Relaxed structures from a DFT study of HCOOH adsorbed on bare rutile SnO2(110)

They can include metastable forms and reference structures, such as a clean host or a free molecule. Learned potentials proposed many of the starting structures, and made any amorphous part.

A slab (CH2O98Sn48), relaxed in r2SCAN+rVV10 with the first 72 atoms held:
149
Lattice="11.7086 0 0 4.0184 10.9974 0 0 0 30" pbc="T T F"
O 7.163 0.916 5
O 9.784 2.749 5
O 12.405 4.582 5
O 3.318 6.415 5
O 5.939 8.248 5
O 8.56 10.081 5
Sn 5.852 0 6.164
Sn 8.473 1.833 6.164
Sn 11.095 3.666 6.164
Sn 13.716 5.498 6.164
Sn 4.628 7.331 6.164
Sn 7.25 9.164 6.164
O 9.682 0.104 6.285
O 4.644 1.728 6.286
O 12.303 1.937 6.285
O 7.265 3.561 6.286
O 3.216 3.77 6.285
O 9.886 5.394 6.286
O 5.837 5.603 6.285
O 12.507 7.226 6.286
O 8.458 7.436 6.285
O 3.42 9.059 6.286
O 11.079 9.269 6.285
O 6.041 10.892 6.286
Sn 11.706 0 6.57
Sn 2.619 1.833 6.57
Sn 5.24 3.666 6.57
Sn 7.861 5.498 6.57
Sn 10.482 7.331 6.57
Sn 13.104 9.164 6.57
O 7.163 0.916 7.616
O 9.784 2.749 7.616
O 12.405 4.582 7.616
O 3.318 6.415 7.616
O 5.939 8.248 7.616
O 8.56 10.08 7.616
O 11.706 0 8.556
O 2.619 1.833 8.556
O 5.24 3.666 8.556
O 7.861 5.499 8.556
O 10.482 7.332 8.556
O 13.103 9.165 8.556
Sn 7.163 0.916 9.634
Sn 9.784 2.749 9.634
Sn 12.405 4.582 9.634
Sn 3.317 6.415 9.634
Sn 5.939 8.248 9.634
Sn 8.56 10.081 9.634
O 9.226 0.756 9.745
O 5.099 1.077 9.744
O 11.848 2.589 9.745
O 7.72 2.91 9.744
O 2.76 4.421 9.745
O 10.341 4.743 9.744
O 5.381 6.254 9.745
O 12.962 6.576 9.744
O 8.002 8.087 9.745
O 3.875 8.409 9.744
O 10.623 9.92 9.745
O 6.496 10.242 9.744
Sn 1.308 0.916 9.898
Sn 3.929 2.749 9.898
Sn 6.551 4.582 9.898
Sn 9.172 6.415 9.898
Sn 11.793 8.248 9.898
Sn 14.414 10.081 9.898
O 11.706 0 11.166
O 2.619 1.833 11.166
O 5.24 3.666 11.166
O 7.861 5.498 11.166
O 10.482 7.331 11.166
O 13.104 9.164 11.166
O 7.168 0.907 11.714
O 9.803 2.769 11.725
O 12.402 4.587 11.744
O 3.292 6.404 11.725
O 5.946 8.24 11.714
O 8.566 10.072 11.718
Sn 5.854 0.001 12.984
Sn 8.48 1.838 12.967
Sn 11.111 3.676 13.045
Sn 13.7 5.486 13.045
Sn 4.621 7.326 12.967
Sn 7.247 9.163 12.985
O 9.647 0.163 13.13
O 4.686 1.669 13.128
O 7.301 3.502 13.119
O 5.793 5.656 13.13
O 3.462 9.005 13.119
O 6.081 10.832 13.128
O 12.267 1.989 13.156
Sn 5.24 3.662 13.25
O 3.179 3.821 13.156
O 9.922 5.349 13.168
Sn 7.854 5.493 13.228
O 12.537 7.178 13.168
Sn 10.482 7.332 13.247
O 8.421 7.492 13.156
Sn 13.112 9.169 13.228
O 11.039 9.322 13.156
Sn 4.019 10.996 13.25
Sn 2.621 1.83 13.25
O 7.167 0.915 14.322
O 9.755 2.75 14.32
O 3.327 6.442 14.32
O 5.938 8.243 14.322
O 8.559 10.082 14.325
O 12.397 4.594 14.417
O 7.824 5.487 15.241
O 13.128 9.195 15.241
O 2.652 1.785 15.262
O 5.272 3.637 15.267
O 10.467 7.353 15.295
O 4.033 10.957 15.267
Sn 7.168 0.908 16.306
Sn 9.779 2.746 16.3
Sn 3.322 6.418 16.3
Sn 5.945 8.24 16.306
Sn 8.552 10.093 16.305
O 11.781 2.599 16.48
O 2.773 4.488 16.483
Sn 12.417 4.564 16.5
O 9.186 0.801 16.591
O 5.154 1.014 16.616
O 7.758 2.847 16.612
O 10.339 4.689 16.567
O 5.353 6.308 16.591
Sn 9.129 6.374 16.618
O 13.014 6.559 16.568
O 7.99 8.136 16.588
Sn 11.846 8.274 16.618
O 3.921 8.352 16.613
O 10.583 9.949 16.588
O 6.536 10.168 16.616
Sn 1.303 0.922 16.707
Sn 3.926 2.757 16.706
Sn 6.538 4.566 16.729
Sn 14.434 10.087 16.729
O 0.008 0.004 17.894
O 2.627 1.821 17.866
O 5.233 3.658 17.894
O 7.859 5.52 17.864
O 10.474 7.343 17.86
O 13.084 9.174 17.864
O 12.556 4.357 18.544
H 10.874 6.778 18.619
C 12.147 4.951 19.609
O 11.456 5.96 19.709
H 12.489 4.447 20.526

A slab (CH2O98Sn48), relaxed in r2SCAN+rVV10 with the first 72 atoms held:
149
Lattice="11.7086 0 0 4.0184 10.9974 0 0 0 30" pbc="T T F"
O 7.163 0.916 5
O 9.784 2.749 5
O 12.405 4.582 5
O 3.318 6.415 5
O 5.939 8.248 5
O 8.56 10.081 5
Sn 5.852 0 6.164
Sn 8.473 1.833 6.164
Sn 11.095 3.666 6.164
Sn 13.716 5.498 6.164
Sn 4.628 7.331 6.164
Sn 7.25 9.164 6.164
O 9.682 0.104 6.285
O 4.644 1.728 6.286
O 12.303 1.937 6.285
O 7.265 3.561 6.286
O 3.216 3.77 6.285
O 9.886 5.394 6.286
O 5.837 5.603 6.285
O 12.507 7.226 6.286
O 8.458 7.436 6.285
O 3.42 9.059 6.286
O 11.079 9.269 6.285
O 6.041 10.892 6.286
Sn 11.706 0 6.57
Sn 2.619 1.833 6.57
Sn 5.24 3.666 6.57
Sn 7.861 5.498 6.57
Sn 10.482 7.331 6.57
Sn 13.104 9.164 6.57
O 7.163 0.916 7.616
O 9.784 2.749 7.616
O 12.405 4.582 7.616
O 3.318 6.415 7.616
O 5.939 8.248 7.616
O 8.56 10.08 7.616
O 11.706 0 8.556
O 2.619 1.833 8.556
O 5.24 3.666 8.556
O 7.861 5.499 8.556
O 10.482 7.332 8.556
O 13.103 9.165 8.556
Sn 7.163 0.916 9.634
Sn 9.784 2.749 9.634
Sn 12.405 4.582 9.634
Sn 3.317 6.415 9.634
Sn 5.939 8.248 9.634
Sn 8.56 10.081 9.634
O 9.226 0.756 9.745
O 5.099 1.077 9.744
O 11.848 2.589 9.745
O 7.72 2.91 9.744
O 2.76 4.421 9.745
O 10.341 4.743 9.744
O 5.381 6.254 9.745
O 12.962 6.576 9.744
O 8.002 8.087 9.745
O 3.875 8.409 9.744
O 10.623 9.92 9.745
O 6.496 10.242 9.744
Sn 1.308 0.916 9.898
Sn 3.929 2.749 9.898
Sn 6.551 4.582 9.898
Sn 9.172 6.415 9.898
Sn 11.793 8.248 9.898
Sn 14.414 10.081 9.898
O 11.706 0 11.166
O 2.619 1.833 11.166
O 5.24 3.666 11.166
O 7.861 5.498 11.166
O 10.482 7.331 11.166
O 13.104 9.164 11.166
O 7.204 0.907 11.722
O 9.8 2.725 11.746
O 12.4 4.542 11.726
O 3.325 6.41 11.716
O 5.943 8.241 11.722
O 8.562 10.068 11.714
Sn 11.083 3.648 13.049
Sn 2.006 5.488 12.968
Sn 4.634 7.32 12.989
Sn 7.256 9.155 12.989
Sn 9.878 10.996 12.96
O 4.687 1.67 13.084
Sn 8.496 1.835 13.053
O 7.309 3.505 13.131
O 9.924 5.336 13.13
O 12.545 7.162 13.086
O 3.466 8.998 13.134
O 6.084 10.829 13.128
O 9.657 0.137 13.191
Sn 2.638 1.827 13.223
O 12.277 1.975 13.194
O 3.185 3.825 13.157
O 5.8 5.653 13.158
O 8.423 7.488 13.159
Sn 13.104 9.141 13.224
O 11.04 9.316 13.161
Sn 4.028 10.983 13.236
Sn 5.253 3.652 13.252
Sn 7.869 5.487 13.257
Sn 10.489 7.317 13.254
O 7.095 0.945 14.303
O 12.404 4.64 14.319
O 3.306 6.432 14.329
O 5.932 8.255 14.335
O 8.546 10.098 14.325
O 9.779 2.77 14.415
O 2.739 1.769 15.232
O 13.133 9.002 15.235
O 5.275 3.625 15.274
O 7.871 5.487 15.277
O 10.517 7.277 15.277
O 4.102 10.894 15.283
O 9.158 0.686 16.206
Sn 7.155 0.905 16.283
O 11.927 2.638 16.344
Sn 12.411 4.597 16.3
Sn 3.325 6.418 16.314
Sn 5.958 8.219 16.316
Sn 8.552 10.078 16.31
Sn 9.845 2.645 16.509
O 2.737 4.472 16.549
O 10.582 9.953 16.539
Sn 1.373 0.96 16.58
O 7.773 2.796 16.648
O 5.343 6.297 16.582
O 7.978 8.138 16.578
Sn 14.358 10.047 16.556
O 5.136 1 16.658
Sn 3.955 2.756 16.73
Sn 6.587 4.541 16.725
O 10.42 4.65 16.667
Sn 9.199 6.371 16.727
O 13.027 6.525 16.686
Sn 11.78 8.235 16.734
O 3.929 8.379 16.67
O 6.506 10.174 16.669
O 11.533 0.251 17.807
O 2.591 1.842 17.859
O 5.235 3.692 17.898
O 7.852 5.513 17.89
O 10.466 7.347 17.901
O 13.079 9.271 17.858
O 10.04 2.012 18.418
C 10.918 1.099 18.909
H 11.793 1.555 19.386
H 13.61 10.791 19.392
O 10.354 0.24 19.8

A slab (CH2O98Sn48), relaxed in r2SCAN+rVV10 with the first 72 atoms held:
149
Lattice="11.7086 0 0 4.0184 10.9974 0 0 0 30" pbc="T T F"
O 7.163 0.916 5
O 9.784 2.749 5
O 12.405 4.582 5
O 3.318 6.415 5
O 5.939 8.248 5
O 8.56 10.081 5
Sn 5.852 0 6.164
Sn 8.473 1.833 6.164
Sn 11.095 3.666 6.164
Sn 13.716 5.498 6.164
Sn 4.628 7.331 6.164
Sn 7.25 9.164 6.164
O 9.682 0.104 6.285
O 4.644 1.728 6.286
O 12.303 1.937 6.285
O 7.265 3.561 6.286
O 3.216 3.77 6.285
O 9.886 5.394 6.286
O 5.837 5.603 6.285
O 12.507 7.226 6.286
O 8.458 7.436 6.285
O 3.42 9.059 6.286
O 11.079 9.269 6.285
O 6.041 10.892 6.286
Sn 11.706 0 6.57
Sn 2.619 1.833 6.57
Sn 5.24 3.666 6.57
Sn 7.861 5.498 6.57
Sn 10.482 7.331 6.57
Sn 13.104 9.164 6.57
O 7.163 0.916 7.616
O 9.784 2.749 7.616
O 12.405 4.582 7.616
O 3.318 6.415 7.616
O 5.939 8.248 7.616
O 8.56 10.08 7.616
O 11.706 0 8.556
O 2.619 1.833 8.556
O 5.24 3.666 8.556
O 7.861 5.499 8.556
O 10.482 7.332 8.556
O 13.103 9.165 8.556
Sn 7.163 0.916 9.634
Sn 9.784 2.749 9.634
Sn 12.405 4.582 9.634
Sn 3.317 6.415 9.634
Sn 5.939 8.248 9.634
Sn 8.56 10.081 9.634
O 9.226 0.756 9.745
O 5.099 1.077 9.744
O 11.848 2.589 9.745
O 7.72 2.91 9.744
O 2.76 4.421 9.745
O 10.341 4.743 9.744
O 5.381 6.254 9.745
O 12.962 6.576 9.744
O 8.002 8.087 9.745
O 3.875 8.409 9.744
O 10.623 9.92 9.745
O 6.496 10.242 9.744
Sn 1.308 0.916 9.898
Sn 3.929 2.749 9.898
Sn 6.551 4.582 9.898
Sn 9.172 6.415 9.898
Sn 11.793 8.248 9.898
Sn 14.414 10.081 9.898
O 11.706 0 11.166
O 2.619 1.833 11.166
O 5.24 3.666 11.166
O 7.861 5.498 11.166
O 10.482 7.331 11.166
O 13.104 9.164 11.166
O 7.149 0.907 11.72
O 9.786 2.748 11.714
O 12.406 4.58 11.718
O 3.317 6.412 11.714
O 5.952 8.258 11.72
O 8.559 10.081 11.733
Sn 8.47 1.83 12.97
Sn 11.094 3.665 12.984
Sn 13.716 5.499 12.984
Sn 4.632 7.333 12.97
Sn 7.26 9.171 13.019
Sn 9.861 10.99 13.019
O 9.642 0.16 13.136
O 12.263 1.994 13.141
O 7.304 3.505 13.132
O 3.176 3.827 13.141
O 9.925 5.335 13.136
O 5.798 5.659 13.136
O 12.549 7.169 13.135
O 3.459 9.003 13.132
O 4.68 1.675 13.151
Sn 2.619 1.833 13.245
Sn 5.242 3.667 13.244
Sn 7.862 5.497 13.249
O 8.421 7.489 13.152
Sn 13.105 9.163 13.249
O 11.042 9.321 13.152
O 6.078 10.84 13.151
Sn 15.723 10.996 13.244
Sn 10.484 7.329 13.25
O 7.173 0.929 14.316
O 9.783 2.747 14.323
O 12.404 4.583 14.327
O 3.319 6.415 14.322
O 5.923 8.242 14.316
O 8.557 10.085 14.383
O 11.691 0.004 15.262
O 2.606 1.851 15.267
O 5.241 3.681 15.262
O 7.867 5.473 15.268
O 10.503 7.302 15.267
O 13.125 9.15 15.268
Sn 7.171 0.917 16.293
Sn 9.788 2.748 16.304
Sn 12.402 4.587 16.307
Sn 3.317 6.41 16.304
Sn 5.935 8.24 16.293
Sn 8.567 10.071 16.423
O 7.946 8.112 16.533
O 10.62 9.981 16.533
O 9.197 0.812 16.599
O 5.158 1.044 16.571
O 11.817 2.644 16.603
O 7.765 2.853 16.606
O 2.718 4.469 16.603
O 10.381 4.683 16.612
O 5.338 6.302 16.599
O 13.005 6.518 16.611
O 3.912 8.346 16.606
O 6.507 10.174 16.57
Sn 1.304 0.906 16.683
Sn 3.941 2.749 16.683
Sn 6.554 4.579 16.722
Sn 9.166 6.417 16.707
Sn 11.793 8.254 16.707
Sn 14.416 10.077 16.722
O 0.007 0.003 17.884
O 2.645 1.795 17.872
O 5.233 3.659 17.884
O 7.862 5.499 17.89
O 10.472 7.347 17.877
O 13.103 9.163 17.89
O 8.628 9.977 18.607
H 3.47 0.61 19.146
C 8.098 10.731 19.428
O 8.236 10.521 20.708
H 8.786 9.727 20.839

A slab (CH2O98Sn48), relaxed in r2SCAN+rVV10 with the first 72 atoms held:
149
Lattice="11.7086 0 0 4.0184 10.9974 0 0 0 30" pbc="T T F"
O 7.163 0.916 5
O 9.784 2.749 5
O 12.405 4.582 5
O 3.318 6.415 5
O 5.939 8.248 5
O 8.56 10.081 5
Sn 5.852 0 6.164
Sn 8.473 1.833 6.164
Sn 11.095 3.666 6.164
Sn 13.716 5.498 6.164
Sn 4.628 7.331 6.164
Sn 7.25 9.164 6.164
O 9.682 0.104 6.285
O 4.644 1.728 6.286
O 12.303 1.937 6.285
O 7.265 3.561 6.286
O 3.216 3.77 6.285
O 9.886 5.394 6.286
O 5.837 5.603 6.285
O 12.507 7.226 6.286
O 8.458 7.436 6.285
O 3.42 9.059 6.286
O 11.079 9.269 6.285
O 6.041 10.892 6.286
Sn 11.706 0 6.57
Sn 2.619 1.833 6.57
Sn 5.24 3.666 6.57
Sn 7.861 5.498 6.57
Sn 10.482 7.331 6.57
Sn 13.104 9.164 6.57
O 7.163 0.916 7.616
O 9.784 2.749 7.616
O 12.405 4.582 7.616
O 3.318 6.415 7.616
O 5.939 8.248 7.616
O 8.56 10.08 7.616
O 11.706 0 8.556
O 2.619 1.833 8.556
O 5.24 3.666 8.556
O 7.861 5.499 8.556
O 10.482 7.332 8.556
O 13.103 9.165 8.556
Sn 7.163 0.916 9.634
Sn 9.784 2.749 9.634
Sn 12.405 4.582 9.634
Sn 3.317 6.415 9.634
Sn 5.939 8.248 9.634
Sn 8.56 10.081 9.634
O 9.226 0.756 9.745
O 5.099 1.077 9.744
O 11.848 2.589 9.745
O 7.72 2.91 9.744
O 2.76 4.421 9.745
O 10.341 4.743 9.744
O 5.381 6.254 9.745
O 12.962 6.576 9.744
O 8.002 8.087 9.745
O 3.875 8.409 9.744
O 10.623 9.92 9.745
O 6.496 10.242 9.744
Sn 1.308 0.916 9.898
Sn 3.929 2.749 9.898
Sn 6.551 4.582 9.898
Sn 9.172 6.415 9.898
Sn 11.793 8.248 9.898
Sn 14.414 10.081 9.898
O 11.706 0 11.166
O 2.619 1.833 11.166
O 5.24 3.666 11.166
O 7.861 5.498 11.166
O 10.482 7.331 11.166
O 13.104 9.164 11.166
O 7.182 0.914 11.72
O 9.796 2.771 11.739
O 12.382 4.579 11.739
O 3.296 6.414 11.721
O 5.946 8.238 11.718
O 8.568 10.071 11.716
Sn 5.859 0.005 12.975
Sn 8.488 1.843 13.008
Sn 13.702 5.487 13.006
Sn 4.621 7.326 12.978
Sn 7.249 9.164 12.984
O 9.65 0.157 13.135
O 4.689 1.67 13.121
O 7.294 3.505 13.134
Sn 11.095 3.664 13.078
O 3.18 3.821 13.144
O 5.786 5.656 13.117
O 3.463 9 13.115
O 6.084 10.831 13.126
Sn 2.625 1.83 13.246
O 12.272 1.985 13.159
O 9.917 5.356 13.186
Sn 7.848 5.493 13.221
O 12.536 7.18 13.169
Sn 10.483 7.336 13.242
O 8.424 7.494 13.159
Sn 13.113 9.17 13.223
O 11.041 9.322 13.154
Sn 4.02 10.995 13.248
Sn 5.237 3.663 13.252
O 7.155 0.903 14.326
O 3.32 6.427 14.329
O 5.941 8.242 14.329
O 8.564 10.082 14.322
O 9.752 2.735 14.373
O 12.432 4.607 14.37
O 7.759 5.528 15.227
O 13.142 9.184 15.238
O 2.691 1.771 15.257
O 5.236 3.66 15.274
O 10.458 7.406 15.306
O 4.052 10.919 15.26
Sn 7.17 0.915 16.308
O 11.836 2.602 16.315
O 10.348 4.749 16.325
Sn 3.313 6.417 16.311
Sn 5.941 8.239 16.311
Sn 8.555 10.091 16.299
Sn 9.798 2.757 16.425
Sn 12.397 4.556 16.415
O 9.174 0.786 16.58
O 5.151 1.01 16.634
O 7.739 2.847 16.581
O 2.74 4.495 16.587
O 5.347 6.309 16.627
Sn 9.119 6.362 16.552
O 12.989 6.544 16.593
O 7.993 8.132 16.602
Sn 11.861 8.287 16.597
O 3.914 8.351 16.625
O 10.585 9.947 16.61
O 6.541 10.168 16.626
Sn 1.305 0.93 16.668
Sn 3.924 2.755 16.719
Sn 6.538 4.556 16.73
Sn 14.432 10.101 16.73
O 7.911 5.487 17.845
O 11.713 0.043 17.88
O 2.585 1.857 17.867
O 5.231 3.658 17.905
O 10.47 7.335 17.876
O 13.094 9.152 17.868
O 10.168 2.988 18.517
O 11.984 4.382 18.52
H 10.798 6.876 18.657
C 11.089 3.657 19.051
H 11.118 3.617 20.148

A slab (CH2O98Sn48), relaxed in r2SCAN+rVV10 with the first 72 atoms held:
149
Lattice="11.7086 0 0 4.0184 10.9974 0 0 0 30" pbc="T T F"
O 7.163 0.916 5
O 9.784 2.749 5
O 12.405 4.582 5
O 3.318 6.415 5
O 5.939 8.248 5
O 8.56 10.081 5
Sn 5.852 0 6.164
Sn 8.473 1.833 6.164
Sn 11.095 3.666 6.164
Sn 13.716 5.498 6.164
Sn 4.628 7.331 6.164
Sn 7.25 9.164 6.164
O 9.682 0.104 6.285
O 4.644 1.728 6.286
O 12.303 1.937 6.285
O 7.265 3.561 6.286
O 3.216 3.77 6.285
O 9.886 5.394 6.286
O 5.837 5.603 6.285
O 12.507 7.226 6.286
O 8.458 7.436 6.285
O 3.42 9.059 6.286
O 11.079 9.269 6.285
O 6.041 10.892 6.286
Sn 11.706 0 6.57
Sn 2.619 1.833 6.57
Sn 5.24 3.666 6.57
Sn 7.861 5.498 6.57
Sn 10.482 7.331 6.57
Sn 13.104 9.164 6.57
O 7.163 0.916 7.616
O 9.784 2.749 7.616
O 12.405 4.582 7.616
O 3.318 6.415 7.616
O 5.939 8.248 7.616
O 8.56 10.08 7.616
O 11.706 0 8.556
O 2.619 1.833 8.556
O 5.24 3.666 8.556
O 7.861 5.499 8.556
O 10.482 7.332 8.556
O 13.103 9.165 8.556
Sn 7.163 0.916 9.634
Sn 9.784 2.749 9.634
Sn 12.405 4.582 9.634
Sn 3.317 6.415 9.634
Sn 5.939 8.248 9.634
Sn 8.56 10.081 9.634
O 9.226 0.756 9.745
O 5.099 1.077 9.744
O 11.848 2.589 9.745
O 7.72 2.91 9.744
O 2.76 4.421 9.745
O 10.341 4.743 9.744
O 5.381 6.254 9.745
O 12.962 6.576 9.744
O 8.002 8.087 9.745
O 3.875 8.409 9.744
O 10.623 9.92 9.745
O 6.496 10.242 9.744
Sn 1.308 0.916 9.898
Sn 3.929 2.749 9.898
Sn 6.551 4.582 9.898
Sn 9.172 6.415 9.898
Sn 11.793 8.248 9.898
Sn 14.414 10.081 9.898
O 11.706 0 11.166
O 2.619 1.833 11.166
O 5.24 3.666 11.166
O 7.861 5.498 11.166
O 10.482 7.331 11.166
O 13.104 9.164 11.166
O 7.16 0.923 11.714
O 9.781 2.754 11.718
O 12.399 4.587 11.714
O 3.326 6.433 11.72
O 5.932 8.256 11.734
O 8.54 10.08 11.72
Sn 5.847 0.001 12.968
Sn 8.47 1.837 12.984
Sn 11.092 3.67 12.984
Sn 13.717 5.504 12.968
Sn 4.636 7.342 13.024
Sn 7.236 9.159 13.019
O 9.638 0.165 13.127
O 4.681 1.675 13.146
O 12.261 1.999 13.13
O 7.301 3.506 13.147
O 3.174 3.828 13.12
O 9.925 5.34 13.147
O 5.798 5.66 13.143
O 12.544 7.174 13.147
O 8.418 7.492 13.141
O 11.037 9.328 13.122
Sn 11.7 0.007 13.241
Sn 2.617 1.841 13.241
Sn 10.479 7.336 13.25
O 3.453 9.011 13.162
Sn 13.096 9.169 13.246
O 6.074 10.844 13.164
Sn 5.236 3.671 13.251
Sn 7.858 5.503 13.253
O 7.166 0.909 14.324
O 9.786 2.746 14.328
O 12.409 4.577 14.323
O 3.311 6.387 14.314
O 8.582 10.08 14.313
O 5.948 8.242 14.386
O 11.666 0.055 15.259
O 2.602 1.885 15.258
O 5.225 3.673 15.271
O 7.863 5.496 15.271
O 10.477 7.347 15.27
O 13.058 9.204 15.263
Sn 7.168 0.919 16.306
Sn 9.773 2.762 16.309
Sn 12.398 4.585 16.304
Sn 3.312 6.407 16.291
Sn 8.571 10.083 16.288
Sn 5.924 8.265 16.432
O 3.861 8.353 16.452
O 6.556 10.232 16.504
O 9.196 0.821 16.637
O 5.141 1.028 16.579
O 11.797 2.646 16.63
O 7.751 2.859 16.591
O 2.707 4.472 16.631
O 10.375 4.695 16.592
O 5.318 6.302 16.593
O 12.995 6.522 16.578
O 7.978 8.165 16.608
O 10.591 9.986 16.627
Sn 1.309 0.928 16.656
Sn 3.927 2.748 16.725
Sn 6.535 4.596 16.715
Sn 9.162 6.432 16.716
Sn 11.792 8.25 16.721
Sn 14.41 10.071 16.685
O 2.623 1.784 17.88
O 5.243 3.654 17.892
O 7.852 5.508 17.883
O 10.492 7.321 17.89
O 13.127 9.15 17.886
O 4.087 10.911 17.861
O 5.635 8.411 18.59
H 6.167 10.355 19.045
C 5.621 9.441 19.276
O 5.023 9.48 20.431
H 4.544 8.647 20.571

A slab (CH2O98Sn48), relaxed in r2SCAN+rVV10 with the first 72 atoms held:
149
Lattice="11.7086 0 0 4.0184 10.9974 0 0 0 30" pbc="T T F"
O 7.163 0.916 5
O 9.784 2.749 5
O 12.405 4.582 5
O 3.318 6.415 5
O 5.939 8.248 5
O 8.56 10.081 5
Sn 5.852 0 6.164
Sn 8.473 1.833 6.164
Sn 11.095 3.666 6.164
Sn 13.716 5.498 6.164
Sn 4.628 7.331 6.164
Sn 7.25 9.164 6.164
O 9.682 0.104 6.285
O 4.644 1.728 6.286
O 12.303 1.937 6.285
O 7.265 3.561 6.286
O 3.216 3.77 6.285
O 9.886 5.394 6.286
O 5.837 5.603 6.285
O 12.507 7.226 6.286
O 8.458 7.436 6.285
O 3.42 9.059 6.286
O 11.079 9.269 6.285
O 6.041 10.892 6.286
Sn 11.706 0 6.57
Sn 2.619 1.833 6.57
Sn 5.24 3.666 6.57
Sn 7.861 5.498 6.57
Sn 10.482 7.331 6.57
Sn 13.104 9.164 6.57
O 7.163 0.916 7.616
O 9.784 2.749 7.616
O 12.405 4.582 7.616
O 3.318 6.415 7.616
O 5.939 8.248 7.616
O 8.56 10.08 7.616
O 11.706 0 8.556
O 2.619 1.833 8.556
O 5.24 3.666 8.556
O 7.861 5.499 8.556
O 10.482 7.332 8.556
O 13.103 9.165 8.556
Sn 7.163 0.916 9.634
Sn 9.784 2.749 9.634
Sn 12.405 4.582 9.634
Sn 3.317 6.415 9.634
Sn 5.939 8.248 9.634
Sn 8.56 10.081 9.634
O 9.226 0.756 9.745
O 5.099 1.077 9.744
O 11.848 2.589 9.745
O 7.72 2.91 9.744
O 2.76 4.421 9.745
O 10.341 4.743 9.744
O 5.381 6.254 9.745
O 12.962 6.576 9.744
O 8.002 8.087 9.745
O 3.875 8.409 9.744
O 10.623 9.92 9.745
O 6.496 10.242 9.744
Sn 1.308 0.916 9.898
Sn 3.929 2.749 9.898
Sn 6.551 4.582 9.898
Sn 9.172 6.415 9.898
Sn 11.793 8.248 9.898
Sn 14.414 10.081 9.898
O 11.706 0 11.166
O 2.619 1.833 11.166
O 5.24 3.666 11.166
O 7.861 5.498 11.166
O 10.482 7.331 11.166
O 13.104 9.164 11.166
O 7.187 0.92 11.739
O 9.773 2.728 11.739
O 12.396 4.563 11.721
O 3.311 6.425 11.718
O 5.932 8.259 11.716
O 8.565 10.099 11.72
Sn 5.867 0.01 13.008
Sn 11.079 3.656 13.006
Sn 13.709 5.494 12.978
Sn 4.628 7.33 12.984
Sn 7.257 9.168 12.975
O 4.682 1.679 13.134
Sn 8.472 1.834 13.078
O 3.175 3.831 13.116
O 9.921 5.343 13.143
O 5.794 5.665 13.127
O 12.54 7.16 13.116
O 8.419 7.498 13.122
O 11.037 9.315 13.134
O 9.657 0.147 13.186
Sn 2.628 1.839 13.223
O 12.27 1.98 13.169
O 7.299 3.515 13.159
Sn 5.239 3.67 13.248
Sn 7.861 5.504 13.246
O 3.462 9.007 13.159
Sn 13.094 9.153 13.221
O 6.078 10.839 13.154
Sn 4.021 10.996 13.242
Sn 10.479 7.329 13.252
O 12.417 4.58 14.329
O 3.313 6.419 14.329
O 5.941 8.251 14.322
O 8.546 10.077 14.326
O 7.138 0.89 14.373
O 9.817 2.766 14.37
O 2.652 1.861 15.237
O 13.097 9.056 15.227
O 5.18 3.725 15.261
O 7.829 5.586 15.257
O 10.476 7.328 15.274
O 4.079 10.947 15.305
O 9.236 0.758 16.323
O 7.73 2.893 16.318
Sn 12.406 4.576 16.311
Sn 3.311 6.419 16.311
Sn 5.948 8.238 16.299
Sn 8.562 10.087 16.308
Sn 7.176 0.925 16.424
Sn 9.758 2.749 16.415
Sn 1.369 0.965 16.596
O 5.111 1.016 16.581
O 11.828 2.623 16.592
O 2.721 4.477 16.625
O 10.405 4.697 16.588
O 5.328 6.321 16.626
O 13.002 6.523 16.627
O 7.958 8.158 16.634
O 3.915 8.383 16.602
O 10.572 9.958 16.58
Sn 14.347 10.048 16.551
O 6.509 10.194 16.61
Sn 3.956 2.758 16.73
Sn 6.564 4.573 16.668
Sn 9.176 6.406 16.719
Sn 11.765 8.243 16.73
O 13.11 9.214 17.845
O 2.605 1.827 17.868
O 5.283 3.656 17.88
O 7.873 5.458 17.867
O 10.473 7.325 17.905
O 4.015 10.984 17.875
O 7.523 1.19 18.517
O 9.456 2.415 18.52
H 11.388 0.452 18.658
C 8.47 1.822 19.051
H 8.446 1.856 20.148
